Relaxed structures from a DFT study of an adlayer of atomic Cl on Si-terminated Mo3Si(110)

They can include metastable forms and reference structures, such as a clean host or a free molecule. Learned potentials proposed many of the starting structures, and made any amorphous part.

A slab (Cl8Mo48Si24), relaxed in rev-vdW-DF2 with the first 32 atoms held:
80
Lattice="11.9807 0 0 -3.9936 11.2955 0 0 0 22.5" pbc="T T F"
Si 5.99 0 6
Si 9.984 1.412 6
Si 1.997 2.824 6
Si 5.99 4.236 6
Si -1.997 5.648 6
Si 1.997 7.06 6
Si 5.99 8.472 6
Si -1.997 9.884 6
Mo 0.499 0.706 6.865
Mo 3.494 0.706 6.865
Mo -0.499 3.53 6.865
Mo 8.486 3.53 6.865
Mo 4.493 6.354 6.865
Mo 7.488 6.354 6.865
Mo 0.499 9.178 6.865
Mo 3.494 9.178 6.865
Mo 7.987 0.706 7.729
Mo 5.99 2.118 7.729
Mo 3.994 3.53 7.729
Mo 1.997 4.942 7.729
Mo 0 6.354 7.729
Mo -1.997 7.766 7.729
Mo 7.987 9.178 7.729
Mo 5.99 10.589 7.729
Mo 1.498 2.118 8.594
Mo 10.483 2.118 8.594
Mo 6.489 4.942 8.594
Mo 9.485 4.942 8.594
Mo 2.496 7.766 8.594
Mo 5.491 7.766 8.594
Mo -1.498 10.589 8.594
Mo 1.498 10.589 8.594
Si 0.005 0 9.446
Si 4.008 1.415 9.43
Si 7.975 2.829 9.427
Si 0.01 4.242 9.43
Si 3.999 5.643 9.439
Si 7.992 7.062 9.438
Si -0.008 8.47 9.435
Si 3.997 9.887 9.439
Mo 9.442 0.612 10.329
Mo 6.535 0.808 10.342
Mo 2.557 3.609 10.314
Mo 1.454 6.262 10.331
Mo -1.452 6.445 10.334
Mo -2.536 9.095 10.336
Mo 6.541 9.266 10.336
Mo 5.426 3.426 10.368
Mo 2.019 0.734 11.117
Mo 0.006 2.133 11.131
Mo 9.988 3.532 11.074
Mo 7.989 4.945 11.147
Mo 5.987 6.355 11.087
Mo 1.997 9.163 11.074
Mo 0.006 10.598 11.148
Mo 3.992 7.76 11.15
Mo 7.601 2.334 12.095
Mo 0.414 4.773 12.093
Mo 3.56 5.105 12.131
Mo 8.404 7.587 12.113
Mo -0.413 7.952 12.113
Mo 4.434 10.403 12.102
Mo 7.581 10.786 12.104
Mo 4.348 1.875 12.256
Si 9.992 1.39 12.692
Si 2.03 2.909 12.672
Si 5.989 4.229 12.698
Si -2.001 5.69 12.697
Si 1.986 7.022 12.703
Si 6.001 8.497 12.703
Si -1.994 9.853 12.703
Si 2.011 11.251 12.655
Cl 8.769 2.163 14.405
Cl -0.828 4.901 14.414
Cl 4.809 4.983 14.424
Cl 7.21 7.748 14.43
Cl 0.797 7.818 14.427
Cl 3.141 10.603 14.405
Cl -3.148 10.667 14.418
Cl 4.366 1.692 14.638

A slab (Cl8Mo48Si24), relaxed in rev-vdW-DF2 with the first 32 atoms held:
80
Lattice="11.9807 0 0 -3.9936 11.2955 0 0 0 22.5" pbc="T T F"
Si 5.99 0 6
Si 9.984 1.412 6
Si 1.997 2.824 6
Si 5.99 4.236 6
Si -1.997 5.648 6
Si 1.997 7.06 6
Si 5.99 8.472 6
Si -1.997 9.884 6
Mo 0.499 0.706 6.865
Mo 3.494 0.706 6.865
Mo -0.499 3.53 6.865
Mo 8.486 3.53 6.865
Mo 4.493 6.354 6.865
Mo 7.488 6.354 6.865
Mo 0.499 9.178 6.865
Mo 3.494 9.178 6.865
Mo 7.987 0.706 7.729
Mo 5.99 2.118 7.729
Mo 3.994 3.53 7.729
Mo 1.997 4.942 7.729
Mo 0 6.354 7.729
Mo -1.997 7.766 7.729
Mo 7.987 9.178 7.729
Mo 5.99 10.589 7.729
Mo 1.498 2.118 8.594
Mo 10.483 2.118 8.594
Mo 6.489 4.942 8.594
Mo 9.485 4.942 8.594
Mo 2.496 7.766 8.594
Mo 5.491 7.766 8.594
Mo -1.498 10.589 8.594
Mo 1.498 10.589 8.594
Si 4.001 1.413 9.435
Si 7.988 2.816 9.435
Si 0.008 4.237 9.435
Si 3.995 5.64 9.435
Si 7.995 7.061 9.435
Si 0.001 8.464 9.435
Si 4.001 9.885 9.435
Si 7.988 11.288 9.435
Mo 9.433 0.619 10.332
Mo 6.555 0.784 10.332
Mo 5.439 3.442 10.332
Mo 2.561 3.608 10.332
Mo 1.445 6.266 10.332
Mo -1.432 6.432 10.332
Mo -2.548 9.09 10.332
Mo 6.555 9.256 10.332
Mo 2.002 0.705 11.12
Mo 0.002 2.113 11.12
Mo 9.99 3.529 11.12
Mo 7.99 4.936 11.12
Mo 5.996 6.353 11.12
Mo 3.996 7.761 11.12
Mo 2.003 9.177 11.12
Mo 0.002 10.584 11.12
Mo 4.366 1.96 12.096
Mo 7.594 2.29 12.096
Mo 0.372 4.784 12.096
Mo 3.601 5.114 12.096
Mo 8.36 7.609 12.096
Mo -0.393 7.938 12.096
Mo 4.366 10.432 12.096
Mo 7.594 10.762 12.096
Si 6.043 0.009 12.703
Si 9.993 1.359 12.703
Si 2.05 2.833 12.702
Si 6 4.183 12.703
Si -1.944 5.657 12.703
Si 2.006 7.007 12.702
Si 6.043 8.48 12.702
Si -1.988 9.831 12.703
Cl 4.969 0.907 14.452
Cl 8.789 2.071 14.452
Cl 0.977 3.731 14.452
Cl 4.795 4.896 14.452
Cl 8.964 6.554 14.452
Cl 0.801 7.719 14.452
Cl 4.97 9.379 14.451
Cl -3.192 10.544 14.452

A slab (Cl8Mo48Si24), relaxed in rev-vdW-DF2 with the first 32 atoms held:
80
Lattice="11.9807 0 0 -3.9936 11.2955 0 0 0 22.5" pbc="T T F"
Si 5.99 0 6
Si 9.984 1.412 6
Si 1.997 2.824 6
Si 5.99 4.236 6
Si -1.997 5.648 6
Si 1.997 7.06 6
Si 5.99 8.472 6
Si -1.997 9.884 6
Mo 0.499 0.706 6.865
Mo 3.494 0.706 6.865
Mo -0.499 3.53 6.865
Mo 8.486 3.53 6.865
Mo 4.493 6.354 6.865
Mo 7.488 6.354 6.865
Mo 0.499 9.178 6.865
Mo 3.494 9.178 6.865
Mo 7.987 0.706 7.729
Mo 5.99 2.118 7.729
Mo 3.994 3.53 7.729
Mo 1.997 4.942 7.729
Mo 0 6.354 7.729
Mo -1.997 7.766 7.729
Mo 7.987 9.178 7.729
Mo 5.99 10.589 7.729
Mo 1.498 2.118 8.594
Mo 10.483 2.118 8.594
Mo 6.489 4.942 8.594
Mo 9.485 4.942 8.594
Mo 2.496 7.766 8.594
Mo 5.491 7.766 8.594
Mo -1.498 10.589 8.594
Mo 1.498 10.589 8.594
Si 4.001 1.405 9.437
Si 7.979 2.823 9.435
Si -0.005 4.244 9.438
Si 3.995 5.644 9.443
Si 7.996 7.061 9.439
Si -0.007 8.467 9.429
Si 3.991 9.893 9.425
Si 7.972 11.294 9.43
Mo 9.404 0.628 10.339
Mo 5.449 3.429 10.346
Mo 2.542 3.621 10.328
Mo 1.447 6.266 10.332
Mo -1.46 6.44 10.339
Mo -2.545 9.092 10.322
Mo 6.547 9.26 10.327
Mo 6.551 0.818 10.37
Mo 1.982 0.696 11.1
Mo 0.004 2.12 11.103
Mo 9.972 3.524 11.124
Mo 5.998 6.377 11.082
Mo 3.995 7.769 11.145
Mo 1.992 9.173 11.076
Mo -0.013 10.576 11.138
Mo 7.985 4.943 11.157
Mo 4.376 1.905 12.096
Mo 0.411 4.759 12.106
Mo 3.552 5.118 12.102
Mo -0.414 7.946 12.091
Mo 4.382 10.371 12.088
Mo 7.604 10.724 12.068
Mo 8.408 7.615 12.151
Mo 7.636 2.378 12.268
Si 5.973 0.002 12.688
Si 9.98 1.426 12.663
Si 1.981 2.854 12.694
Si 5.979 4.286 12.661
Si -1.998 5.706 12.713
Si 1.99 7.023 12.699
Si 6.011 8.51 12.709
Si -2.069 9.812 12.696
Cl 10.923 0.573 14.442
Cl 3.165 2.051 14.411
Cl -0.85 4.875 14.421
Cl 4.846 4.91 14.415
Cl 0.8 7.808 14.419
Cl 3.23 10.554 14.386
Cl 7.183 7.813 14.492
Cl 7.673 2.516 14.646

A slab (Cl10Mo48Si24), relaxed in rev-vdW-DF2 with the first 32 atoms held:
82
Lattice="11.9807 0 0 -3.9936 11.2955 0 0 0 22.5" pbc="T T F"
Si 5.99 0 6
Si 9.984 1.412 6
Si 1.997 2.824 6
Si 5.99 4.236 6
Si -1.997 5.648 6
Si 1.997 7.06 6
Si 5.99 8.472 6
Si -1.997 9.884 6
Mo 0.499 0.706 6.865
Mo 3.494 0.706 6.865
Mo -0.499 3.53 6.865
Mo 8.486 3.53 6.865
Mo 4.493 6.354 6.865
Mo 7.488 6.354 6.865
Mo 0.499 9.178 6.865
Mo 3.494 9.178 6.865
Mo 7.987 0.706 7.729
Mo 5.99 2.118 7.729
Mo 3.994 3.53 7.729
Mo 1.997 4.942 7.729
Mo 0 6.354 7.729
Mo -1.997 7.766 7.729
Mo 7.987 9.178 7.729
Mo 5.99 10.589 7.729
Mo 1.498 2.118 8.594
Mo 10.483 2.118 8.594
Mo 6.489 4.942 8.594
Mo 9.485 4.942 8.594
Mo 2.496 7.766 8.594
Mo 5.491 7.766 8.594
Mo -1.498 10.589 8.594
Mo 1.498 10.589 8.594
Si 3.989 1.419 9.427
Si 7.967 2.839 9.431
Si 0.02 4.221 9.431
Si 3.998 5.641 9.427
Si 7.984 7.07 9.418
Si -3.99 11.285 9.418
Si -0.01 8.461 9.452
Si 4.003 9.894 9.452
Mo 9.438 0.641 10.332
Mo 6.534 0.79 10.324
Mo 1.453 6.27 10.324
Mo -1.451 6.418 10.332
Mo -2.531 9.097 10.323
Mo 6.523 9.259 10.322
Mo 5.389 3.438 10.384
Mo 2.598 3.622 10.384
Mo 2.001 0.71 11.108
Mo -0.038 2.094 11.086
Mo 9.984 3.53 11.131
Mo 8.025 4.966 11.087
Mo 5.986 6.351 11.108
Mo 1.997 9.177 11.075
Mo 3.99 7.764 11.159
Mo 0.004 10.591 11.159
Mo 7.634 2.249 12.019
Mo 0.353 4.811 12.018
Mo 8.404 7.588 12.036
Mo 7.57 10.767 12.035
Mo -0.467 7.878 12.121
Mo 4.461 10.478 12.121
Mo 4.288 1.844 12.242
Mo 3.698 5.215 12.243
Si 1.918 2.79 12.652
Si 6.069 4.27 12.652
Si 1.969 7.088 12.672
Si 6.001 8.539 12.711
Si -2.006 9.815 12.711
Si 2.025 11.267 12.672
Si 9.965 1.381 12.855
Si -1.979 5.678 12.855
Cl 7.026 3.343 14.354
Cl 0.959 3.716 14.354
Cl 7.164 7.699 14.382
Cl -3.167 10.659 14.38
Cl 0.877 7.643 14.47
Cl 3.111 10.711 14.471
Cl 4.161 1.762 14.596
Cl 3.825 5.292 14.598
Cl 10.155 1.671 14.934
Cl 9.815 5.388 14.934

A slab (Cl10Mo48Si24), relaxed in rev-vdW-DF2 with the first 32 atoms held:
82
Lattice="11.9807 0 0 -3.9936 11.2955 0 0 0 22.5" pbc="T T F"
Si 5.99 0 6
Si 9.984 1.412 6
Si 1.997 2.824 6
Si 5.99 4.236 6
Si -1.997 5.648 6
Si 1.997 7.06 6
Si 5.99 8.472 6
Si -1.997 9.884 6
Mo 0.499 0.706 6.865
Mo 3.494 0.706 6.865
Mo -0.499 3.53 6.865
Mo 8.486 3.53 6.865
Mo 4.493 6.354 6.865
Mo 7.488 6.354 6.865
Mo 0.499 9.178 6.865
Mo 3.494 9.178 6.865
Mo 7.987 0.706 7.729
Mo 5.99 2.118 7.729
Mo 3.994 3.53 7.729
Mo 1.997 4.942 7.729
Mo 0 6.354 7.729
Mo -1.997 7.766 7.729
Mo 7.987 9.178 7.729
Mo 5.99 10.589 7.729
Mo 1.498 2.118 8.594
Mo 10.483 2.118 8.594
Mo 6.489 4.942 8.594
Mo 9.485 4.942 8.594
Mo 2.496 7.766 8.594
Mo 5.491 7.766 8.594
Mo -1.498 10.589 8.594
Mo 1.498 10.589 8.594
Si 3.997 1.416 9.435
Si 7.988 2.826 9.436
Si 0.02 4.241 9.435
Si 4.002 5.635 9.416
Si 7.979 7.073 9.416
Si -0.02 8.467 9.435
Si 3.992 9.881 9.436
Si 7.984 11.292 9.435
Mo 2.563 3.59 10.327
Mo 1.454 6.29 10.318
Mo -1.454 6.418 10.318
Mo -2.563 9.118 10.327
Mo 9.442 0.601 10.35
Mo 6.532 0.811 10.35
Mo 5.434 3.416 10.369
Mo 6.546 9.291 10.369
Mo -0.006 2.116 11.107
Mo 10 3.568 11.09
Mo 8.004 4.955 11.138
Mo 5.99 6.354 11.057
Mo 3.977 7.753 11.138
Mo 1.981 9.14 11.09
Mo 0.006 10.591 11.107
Mo 1.997 0.706 11.169
Mo 3.586 5.128 12.024
Mo 8.395 7.579 12.024
Mo 7.59 2.337 12.084
Mo 0.406 4.88 12.056
Mo -0.405 7.827 12.056
Mo 4.391 10.371 12.084
Mo 4.332 1.868 12.257
Mo 7.649 10.84 12.258
Si 10.011 1.474 12.656
Si 1.988 2.851 12.685
Si 6.002 4.245 12.693
Si 5.978 8.462 12.693
Si -1.987 9.856 12.685
Si 1.97 11.234 12.656
Si -1.944 5.691 12.852
Si 1.944 7.017 12.852
Cl 8.841 2.07 14.382
Cl 4.754 5.006 14.35
Cl 7.227 7.702 14.351
Cl 3.14 10.638 14.382
Cl 1.032 3.613 14.46
Cl -1.032 9.094 14.46
Cl 4.304 1.739 14.626
Cl 7.677 10.968 14.626
Cl 9.772 5.367 14.922
Cl 2.209 7.341 14.922

A slab (Cl10Mo48Si24), relaxed in rev-vdW-DF2 with the first 32 atoms held:
82
Lattice="11.9807 0 0 -3.9936 11.2955 0 0 0 22.5" pbc="T T F"
Si 5.99 0 6
Si 9.984 1.412 6
Si 1.997 2.824 6
Si 5.99 4.236 6
Si -1.997 5.648 6
Si 1.997 7.06 6
Si 5.99 8.472 6
Si -1.997 9.884 6
Mo 0.499 0.706 6.865
Mo 3.494 0.706 6.865
Mo -0.499 3.53 6.865
Mo 8.486 3.53 6.865
Mo 4.493 6.354 6.865
Mo 7.488 6.354 6.865
Mo 0.499 9.178 6.865
Mo 3.494 9.178 6.865
Mo 7.987 0.706 7.729
Mo 5.99 2.118 7.729
Mo 3.994 3.53 7.729
Mo 1.997 4.942 7.729
Mo 0 6.354 7.729
Mo -1.997 7.766 7.729
Mo 7.987 9.178 7.729
Mo 5.99 10.589 7.729
Mo 1.498 2.118 8.594
Mo 10.483 2.118 8.594
Mo 6.489 4.942 8.594
Mo 9.485 4.942 8.594
Mo 2.496 7.766 8.594
Mo 5.491 7.766 8.594
Mo -1.498 10.589 8.594
Mo 1.498 10.589 8.594
Si 4.011 1.419 9.434
Si 7.982 2.815 9.419
Si -0.015 4.254 9.421
Si 3.986 5.64 9.438
Si 7.991 7.053 9.437
Si -0.01 8.476 9.429
Si 4.002 9.886 9.434
Si -3.978 11.283 9.434
Mo 9.438 0.615 10.326
Mo 6.543 0.768 10.321
Mo 5.451 3.477 10.328
Mo 2.544 3.592 10.316
Mo 1.426 6.286 10.322
Mo 6.571 9.252 10.348
Mo -1.453 6.483 10.385
Mo -2.554 9.055 10.39
Mo 2.011 0.749 11.09
Mo 0.012 2.127 11.133
Mo 9.982 3.509 11.052
Mo 7.973 4.93 11.148
Mo 3.993 7.758 11.066
Mo 0.002 10.591 11.111
Mo 5.985 6.335 11.154
Mo 1.994 9.173 11.153
Mo 7.578 2.276 12.033
Mo 0.425 4.757 12.017
Mo 4.402 2.035 12.06
Mo 3.59 4.998 12.057
Mo 4.363 10.448 12.084
Mo 7.59 10.81 12.075
Mo 8.307 7.484 12.245
Mo -0.309 8.04 12.244
Si 6.048 0.039 12.718
Si 9.97 1.391 12.703
Si 9.98 5.556 12.655
Si 2.036 7.033 12.671
Si 5.947 8.449 12.665
Si -1.972 9.968 12.659
Si 2.052 2.864 12.851
Si 5.948 4.17 12.867
Cl 4.932 0.813 14.44
Cl 8.761 2.109 14.422
Cl -0.825 4.921 14.359
Cl 5.068 9.384 14.439
Cl -3.185 10.566 14.365
Cl 2.955 6.244 14.458
Cl 8.319 7.381 14.59
Cl -0.259 8.161 14.599
Cl 1.764 2.561 14.921
Cl 6.184 4.538 14.923

A slab (Cl12Mo48Si24), relaxed in rev-vdW-DF2 with the first 32 atoms held:
84
Lattice="11.9807 0 0 -3.9936 11.2955 0 0 0 22.5" pbc="T T F"
Si 5.99 0 6
Si 9.984 1.412 6
Si 1.997 2.824 6
Si 5.99 4.236 6
Si -1.997 5.648 6
Si 1.997 7.06 6
Si 5.99 8.472 6
Si -1.997 9.884 6
Mo 0.499 0.706 6.865
Mo 3.494 0.706 6.865
Mo -0.499 3.53 6.865
Mo 8.486 3.53 6.865
Mo 4.493 6.354 6.865
Mo 7.488 6.354 6.865
Mo 0.499 9.178 6.865
Mo 3.494 9.178 6.865
Mo 7.987 0.706 7.729
Mo 5.99 2.118 7.729
Mo 3.994 3.53 7.729
Mo 1.997 4.942 7.729
Mo 0 6.354 7.729
Mo -1.997 7.766 7.729
Mo 7.987 9.178 7.729
Mo 5.99 10.589 7.729
Mo 1.498 2.118 8.594
Mo 10.483 2.118 8.594
Mo 6.489 4.942 8.594
Mo 9.485 4.942 8.594
Mo 2.496 7.766 8.594
Mo 5.491 7.766 8.594
Mo -1.498 10.589 8.594
Mo 1.498 10.589 8.594
Si 3.991 1.437 9.408
Si 3.997 5.623 9.408
Si 7.984 7.084 9.408
Si 7.991 11.271 9.408
Si 7.971 2.828 9.451
Si 0.015 4.232 9.451
Si -0.016 8.476 9.451
Si 4.009 9.88 9.45
Mo 6.531 0.746 10.318
Mo 9.442 0.665 10.318
Mo 1.455 6.313 10.317
Mo -1.456 6.394 10.318
Mo 5.451 3.448 10.396
Mo 2.537 3.611 10.394
Mo -2.537 9.096 10.396
Mo 6.531 9.259 10.396
Mo 1.997 0.707 11.078
Mo -0.028 2.105 11.113
Mo 9.983 3.53 11.142
Mo 8.015 4.955 11.114
Mo 5.99 6.354 11.078
Mo 3.965 7.752 11.113
Mo 1.996 9.177 11.142
Mo 0.028 10.604 11.114
Mo 4.371 1.856 12.03
Mo 3.615 5.204 12.028
Mo 8.363 7.502 12.03
Mo 7.61 10.853 12.029
Mo 7.581 2.154 12.051
Mo 0.407 4.904 12.051
Mo -0.407 7.803 12.051
Mo 4.399 10.55 12.05
Si 1.951 2.758 12.732
Si 6.035 4.303 12.732
Si 5.943 8.403 12.732
Si -1.949 9.952 12.732
Si 9.953 1.427 12.859
Si -1.965 5.631 12.859
Si 1.965 7.073 12.859
Si 2.027 11.279 12.859
Cl 3.48 1.956 14.347
Cl 4.516 5.107 14.344
Cl 7.473 7.601 14.346
Cl -3.471 10.757 14.344
Cl 7.071 3.193 14.354
Cl 0.918 3.863 14.356
Cl -0.917 8.841 14.354
Cl 4.913 9.512 14.355
Cl 10.114 1.717 14.935
Cl 9.856 5.341 14.935
Cl 2.129 7.364 14.934
Cl 1.868 10.99 14.934

A slab (Cl12Mo48Si24), relaxed in rev-vdW-DF2 with the first 32 atoms held:
84
Lattice="11.9807 0 0 -3.9936 11.2955 0 0 0 22.5" pbc="T T F"
Si 5.99 0 6
Si 9.984 1.412 6
Si 1.997 2.824 6
Si 5.99 4.236 6
Si -1.997 5.648 6
Si 1.997 7.06 6
Si 5.99 8.472 6
Si -1.997 9.884 6
Mo 0.499 0.706 6.865
Mo 3.494 0.706 6.865
Mo -0.499 3.53 6.865
Mo 8.486 3.53 6.865
Mo 4.493 6.354 6.865
Mo 7.488 6.354 6.865
Mo 0.499 9.178 6.865
Mo 3.494 9.178 6.865
Mo 7.987 0.706 7.729
Mo 5.99 2.118 7.729
Mo 3.994 3.53 7.729
Mo 1.997 4.942 7.729
Mo 0 6.354 7.729
Mo -1.997 7.766 7.729
Mo 7.987 9.178 7.729
Mo 5.99 10.589 7.729
Mo 1.498 2.118 8.594
Mo 10.483 2.118 8.594
Mo 6.489 4.942 8.594
Mo 9.485 4.942 8.594
Mo 2.496 7.766 8.594
Mo 5.491 7.766 8.594
Mo -1.498 10.589 8.594
Mo 1.498 10.589 8.594
Si 4.016 1.4 9.449
Si 7.975 2.798 9.417
Si -0.023 4.258 9.405
Si 3.983 5.644 9.447
Si 8.01 7.048 9.449
Si -0.012 8.446 9.418
Si 3.97 9.906 9.405
Si 7.976 11.291 9.447
Mo 9.42 0.621 10.344
Mo 5.452 3.478 10.334
Mo 2.542 3.571 10.313
Mo 1.433 6.269 10.344
Mo -2.535 9.126 10.333
Mo 6.535 9.219 10.312
Mo 6.535 0.784 10.443
Mo -1.453 6.432 10.444
Mo 1.997 0.711 11.132
Mo 0.033 2.129 11.082
Mo 9.963 3.507 11.086
Mo 7.946 4.913 11.127
Mo 5.991 6.359 11.133
Mo 4.027 7.777 11.082
Mo 1.976 9.155 11.086
Mo -0.041 10.561 11.127
Mo 0.388 4.682 12.009
Mo 3.556 4.984 12.036
Mo 4.382 10.331 12.009
Mo 7.549 10.632 12.037
Mo 4.375 2.06 12.053
Mo 8.366 7.708 12.053
Mo 7.675 2.375 12.155
Mo -0.31 8.025 12.156
Si 10.058 1.441 12.637
Si 2.071 7.087 12.636
Si 5.934 4.292 12.843
Si 9.908 5.558 12.754
Si -2.054 9.938 12.842
Si 1.92 11.206 12.755
Si 2.015 2.829 12.859
Si 6.008 8.478 12.86
Cl 4.805 1.036 14.338
Cl -0.672 4.688 14.306
Cl 8.799 6.685 14.336
Cl 3.32 10.335 14.306
Cl 10.834 0.534 14.405
Cl 2.847 6.18 14.404
Cl 7.923 2.272 14.49
Cl -0.064 7.921 14.49
Cl 1.819 2.571 14.937
Cl 5.886 4.685 14.9
Cl 5.812 8.219 14.938
Cl -2.103 10.332 14.899

A slab (Cl12Mo48Si24), relaxed in rev-vdW-DF2 with the first 32 atoms held:
84
Lattice="11.9807 0 0 -3.9936 11.2955 0 0 0 22.5" pbc="T T F"
Si 5.99 0 6
Si 9.984 1.412 6
Si 1.997 2.824 6
Si 5.99 4.236 6
Si -1.997 5.648 6
Si 1.997 7.06 6
Si 5.99 8.472 6
Si -1.997 9.884 6
Mo 0.499 0.706 6.865
Mo 3.494 0.706 6.865
Mo -0.499 3.53 6.865
Mo 8.486 3.53 6.865
Mo 4.493 6.354 6.865
Mo 7.488 6.354 6.865
Mo 0.499 9.178 6.865
Mo 3.494 9.178 6.865
Mo 7.987 0.706 7.729
Mo 5.99 2.118 7.729
Mo 3.994 3.53 7.729
Mo 1.997 4.942 7.729
Mo 0 6.354 7.729
Mo -1.997 7.766 7.729
Mo 7.987 9.178 7.729
Mo 5.99 10.589 7.729
Mo 1.498 2.118 8.594
Mo 10.483 2.118 8.594
Mo 6.489 4.942 8.594
Mo 9.485 4.942 8.594
Mo 2.496 7.766 8.594
Mo 5.491 7.766 8.594
Mo -1.498 10.589 8.594
Mo 1.498 10.589 8.594
Si 11.974 0.001 9.399
Si 4.002 1.435 9.408
Si 7.988 2.818 9.444
Si 0.019 4.251 9.44
Si 3.987 5.648 9.398
Si 7.995 7.082 9.408
Si 0.001 8.466 9.444
Si 4.012 9.899 9.44
Mo 6.547 0.746 10.335
Mo 2.535 3.64 10.336
Mo -1.44 6.394 10.335
Mo 6.529 9.287 10.336
Mo 9.433 0.646 10.389
Mo 5.457 3.447 10.368
Mo 1.446 6.294 10.389
Mo -2.53 9.095 10.368
Mo 2.003 0.702 11.046
Mo 5.996 6.35 11.046
Mo -0.009 2.128 11.12
Mo 9.996 3.565 11.143
Mo 8.006 4.96 11.108
Mo 3.985 7.775 11.12
Mo 2.01 9.212 11.144
Mo 0.019 10.607 11.108
Mo 4.377 1.916 11.998
Mo 7.588 2.209 12.045
Mo 3.634 5.182 12.003
Mo 8.371 7.564 11.998
Mo -0.399 7.857 12.045
Mo 7.627 10.83 12.003
Mo 0.383 4.751 12.212
Mo 4.377 10.398 12.212
Si 1.974 2.776 12.632
Si 5.968 8.424 12.632
Si 6.053 4.279 12.739
Si -1.934 9.927 12.739
Si 5.963 0.008 12.848
Si 10.008 1.501 12.823
Si 9.957 5.656 12.848
Si 2.021 7.149 12.824
Cl 3.163 2.176 14.336
Cl 4.62 5.141 14.319
Cl 7.157 7.824 14.336
Cl -3.367 10.789 14.319
Cl 7.082 3.096 14.38
Cl -0.906 8.743 14.38
Cl 0.65 4.607 14.549
Cl 4.644 10.255 14.549
Cl 10.281 1.868 14.857
Cl 9.537 5.508 14.898
Cl 2.294 7.516 14.858
Cl 1.55 11.156 14.898

A slab (Cl12Mo48Si24), relaxed in rev-vdW-DF2 with the first 32 atoms held:
84
Lattice="11.9807 0 0 -3.9936 11.2955 0 0 0 22.5" pbc="T T F"
Si 5.99 0 6
Si 9.984 1.412 6
Si 1.997 2.824 6
Si 5.99 4.236 6
Si -1.997 5.648 6
Si 1.997 7.06 6
Si 5.99 8.472 6
Si -1.997 9.884 6
Mo 0.499 0.706 6.865
Mo 3.494 0.706 6.865
Mo -0.499 3.53 6.865
Mo 8.486 3.53 6.865
Mo 4.493 6.354 6.865
Mo 7.488 6.354 6.865
Mo 0.499 9.178 6.865
Mo 3.494 9.178 6.865
Mo 7.987 0.706 7.729
Mo 5.99 2.118 7.729
Mo 3.994 3.53 7.729
Mo 1.997 4.942 7.729
Mo 0 6.354 7.729
Mo -1.997 7.766 7.729
Mo 7.987 9.178 7.729
Mo 5.99 10.589 7.729
Mo 1.498 2.118 8.594
Mo 10.483 2.118 8.594
Mo 6.489 4.942 8.594
Mo 9.485 4.942 8.594
Mo 2.496 7.766 8.594
Mo 5.491 7.766 8.594
Mo -1.498 10.589 8.594
Mo 1.498 10.589 8.594
Si 11.965 0.002 9.403
Si 4.01 1.41 9.403
Si 7.984 2.797 9.436
Si 0.003 4.264 9.436
Si 3.979 5.65 9.403
Si 8.003 7.058 9.403
Si -0.002 8.444 9.436
Si 3.996 9.912 9.436
Mo 5.458 3.422 10.316
Mo 2.529 3.637 10.312
Mo -2.529 9.071 10.312
Mo 6.522 9.285 10.314
Mo 9.425 0.644 10.416
Mo 6.548 0.768 10.417
Mo 1.439 6.292 10.414
Mo -1.439 6.415 10.414
Mo 1.997 0.707 11.023
Mo 5.991 6.354 11.022
Mo 0.007 2.13 11.106
Mo 9.985 3.53 11.14
Mo 7.982 4.931 11.107
Mo 4 7.777 11.107
Mo 1.997 9.176 11.14
Mo -0.006 10.577 11.107
Mo 4.371 1.931 11.991
Mo 3.614 5.124 11.99
Mo 8.369 7.584 11.991
Mo 7.609 10.773 11.991
Mo 7.607 2.341 12.201
Mo 0.381 4.72 12.204
Mo -0.381 7.986 12.202
Mo 4.375 10.365 12.204
Si 1.993 2.781 12.634
Si 6 4.285 12.633
Si 5.987 8.424 12.633
Si -1.991 9.928 12.633
Si 10.097 1.492 12.82
Si 9.874 5.567 12.822
Si 2.109 7.138 12.82
Si 1.882 11.211 12.821
Cl 3.116 2.136 14.357
Cl 4.877 4.919 14.356
Cl 7.112 7.79 14.359
Cl -3.106 10.572 14.358
Cl 7.4 2.355 14.534
Cl 0.579 4.703 14.538
Cl -0.578 8 14.535
Cl 4.573 10.354 14.534
Cl 10.586 1.742 14.829
Cl 9.378 5.313 14.829
Cl 2.604 7.389 14.828
Cl 1.393 10.961 14.829
